Relaxed structures: Pnma SrRuO3(010) on Pa-3 CuS2(100)

1 cell of SrRuO3(010) on 1 of CuS2(100), with [001] along [010]; the film is strained by +4.1% and +3.5% in the plane and −4.2% along its normal. The learned potential PET-MAD placed the film on the substrate, for up to three pairs of terminations. DFT then relaxed up to 6 Å on each side of the interface, with the rest of the substrate held and the rest of the film rigid, and the same atoms of each slab alone.

The interface (8 Cu, 18 O, 6 Ru, 16 S and 6 Sr atoms), relaxed in r2SCAN+rVV10:
54
Lattice="5.7607 0 0 0 5.7607 0 0 0 34.56" pbc="T T F"
S 5.145 0.732 6.536
S 3.494 3.613 6.538
Cu 2.983 0.067 7.331
Cu 5.649 2.946 7.33
S 2.281 2.369 7.603
S 0.596 5.249 7.604
S 5.156 2.273 9.511
S 3.484 5.155 9.511
Cu 2.853 2.876 10.012
Cu 0.025 5.757 10.012
S 2.293 0.591 10.636
S 0.588 3.47 10.635
S 5.176 0.587 12.308
S 3.466 3.467 12.307
Cu 2.904 0.005 12.937
Cu 5.737 2.885 12.937
S 2.267 2.297 13.446
S 0.614 5.176 13.446
S 5.141 2.307 15.284
S 3.503 5.188 15.284
Cu 0.036 0.037 15.657
Cu 2.849 2.918 15.656
S 2.293 0.718 16.363
S 0.592 3.598 16.362
O 4.302 2.091 18.502
O 4.35 4.972 18.504
Ru 2.883 0.609 18.566
Ru 0.004 3.487 18.566
O 1.405 2.057 18.917
O 1.486 4.938 18.916
Sr 5.758 0.579 20.386
Sr 2.893 3.461 20.386
O 3.242 0.672 20.56
O 5.41 3.552 20.56
O 1.326 1.962 22.227
O 1.565 4.843 22.227
Ru 2.886 0.647 22.414
Ru 0.005 3.528 22.414
O 4.224 2.178 22.71
O 4.428 5.058 22.709
O 2.568 0.604 24.36
Sr 5.747 0.754 24.36
O 0.324 3.485 24.36
Sr 2.905 3.634 24.36
O 4.159 2.234 26.024
O 4.493 5.114 26.024
Ru 2.886 0.625 26.24
Ru 0.005 3.506 26.24
O 1.278 1.897 26.456
O 1.613 4.777 26.456
Sr 0.024 0.497 28.12
O 3.204 0.646 28.12
Sr 2.867 3.377 28.12
O 5.448 3.527 28.12

The strained slab of Pnma SrRuO3(010) alone (18 O, 6 Ru and 6 Sr atoms), relaxed in r2SCAN+rVV10:
30
Lattice="5.7607 0 0 0 5.7607 0 0 0 23.04" pbc="T T F"
O 4.308 2.146 6.666
O 4.349 5.026 6.663
Ru 2.945 0.509 6.915
Ru 5.712 3.393 6.916
O 1.354 2.042 7.092
O 1.539 4.921 7.09
Sr 0.04 0.513 8.658
Sr 2.855 3.392 8.658
O 3.313 0.829 8.757
O 5.341 3.712 8.757
O 1.324 1.97 10.404
O 1.571 4.85 10.404
Ru 2.881 0.627 10.651
Ru 0.014 3.508 10.651
O 4.231 2.202 10.912
O 4.424 5.083 10.913
O 2.569 0.619 12.568
Sr 5.749 0.768 12.568
O 0.325 3.499 12.568
Sr 2.906 3.649 12.568
O 4.16 2.248 14.232
O 4.495 5.129 14.232
Ru 2.887 0.64 14.448
Ru 0.007 3.52 14.448
O 1.28 1.911 14.664
O 1.615 4.792 14.664
Sr 0.026 0.511 16.328
O 3.205 0.661 16.328
Sr 2.868 3.391 16.328
O 5.449 3.541 16.328

The interface (8 Cu, 18 O, 6 Ru, 16 S and 6 Sr atoms), relaxed in r2SCAN+rVV10:
54
Lattice="5.7607 0 0 0 5.7607 0 0 0 35.84" pbc="T T F"
S 5.145 0.732 6.829
S 3.494 3.613 6.831
Cu 2.983 0.067 7.624
Cu 5.649 2.946 7.623
S 2.281 2.369 7.896
S 0.596 5.249 7.897
S 5.156 2.273 9.804
S 3.484 5.155 9.804
Cu 2.853 2.876 10.305
Cu 0.025 5.757 10.305
S 2.293 0.591 10.929
S 0.588 3.47 10.928
S 5.202 0.553 12.68
S 3.503 3.455 12.664
Cu 2.885 5.746 13.116
Cu 0.033 2.846 13.25
S 2.349 2.23 13.801
S 0.667 5.135 13.809
S 5.244 2.26 15.619
Cu 2.93 2.821 16.038
Cu 0.181 5.741 16.055
S 3.692 5.025 16.338
S 0.756 3.498 16.66
S 2.28 0.707 16.885
Sr 0.798 2.084 19.43
O 4.02 2.341 19.373
Sr 3.717 5.003 19.398
O 0.479 5.201 19.39
O 2.409 0.671 21.006
O 2.103 3.549 20.996
Ru 3.717 2.269 21.205
Ru 0.791 5.139 21.212
O 5.284 0.973 21.492
O 4.991 3.845 21.509
O 3.373 2.202 23.175
Sr 0.813 2.402 23.183
O 1.143 5.085 23.179
Sr 3.701 5.287 23.179
O 5.305 0.984 24.88
O 4.97 3.864 24.88
Ru 3.697 2.255 25.095
Ru 0.817 5.136 25.095
O 2.424 0.647 25.311
O 2.09 3.527 25.311
Sr 0.836 2.127 26.975
O 4.015 2.276 26.975
Sr 3.678 5.007 26.975
O 0.499 5.157 26.975
O 2.424 0.647 28.64
O 2.09 3.527 28.64
Ru 3.697 2.255 28.855
Ru 0.817 5.136 28.855
O 5.305 0.984 29.071
O 4.97 3.864 29.071

The strained slab of Pnma SrRuO3(010) alone (18 O, 6 Ru and 6 Sr atoms), relaxed in r2SCAN+rVV10:
30
Lattice="5.7607 0 0 0 5.7607 0 0 0 23.04" pbc="T T F"
O 4.006 2.278 6.565
O 0.573 5.158 6.565
Sr 0.753 2.077 6.849
Sr 3.826 4.957 6.849
O 2.426 0.637 8.274
O 2.152 3.517 8.274
Ru 3.722 2.212 8.474
Ru 0.858 5.092 8.474
O 5.306 0.907 8.715
O 5.034 3.787 8.715
O 3.42 2.162 10.43
O 1.16 5.042 10.43
Sr 0.832 2.363 10.477
Sr 3.747 5.243 10.478
O 5.337 0.938 12.136
O 5.002 3.818 12.136
Ru 3.73 2.21 12.352
Ru 0.849 5.09 12.352
O 2.457 0.601 12.568
O 2.122 3.481 12.568
Sr 0.868 2.081 14.232
O 4.048 2.231 14.232
Sr 3.711 4.961 14.232
O 0.531 5.111 14.232
O 2.457 0.601 15.896
O 2.122 3.481 15.896
Ru 3.73 2.21 16.112
Ru 0.849 5.09 16.112
O 5.337 0.938 16.328
O 5.002 3.818 16.328
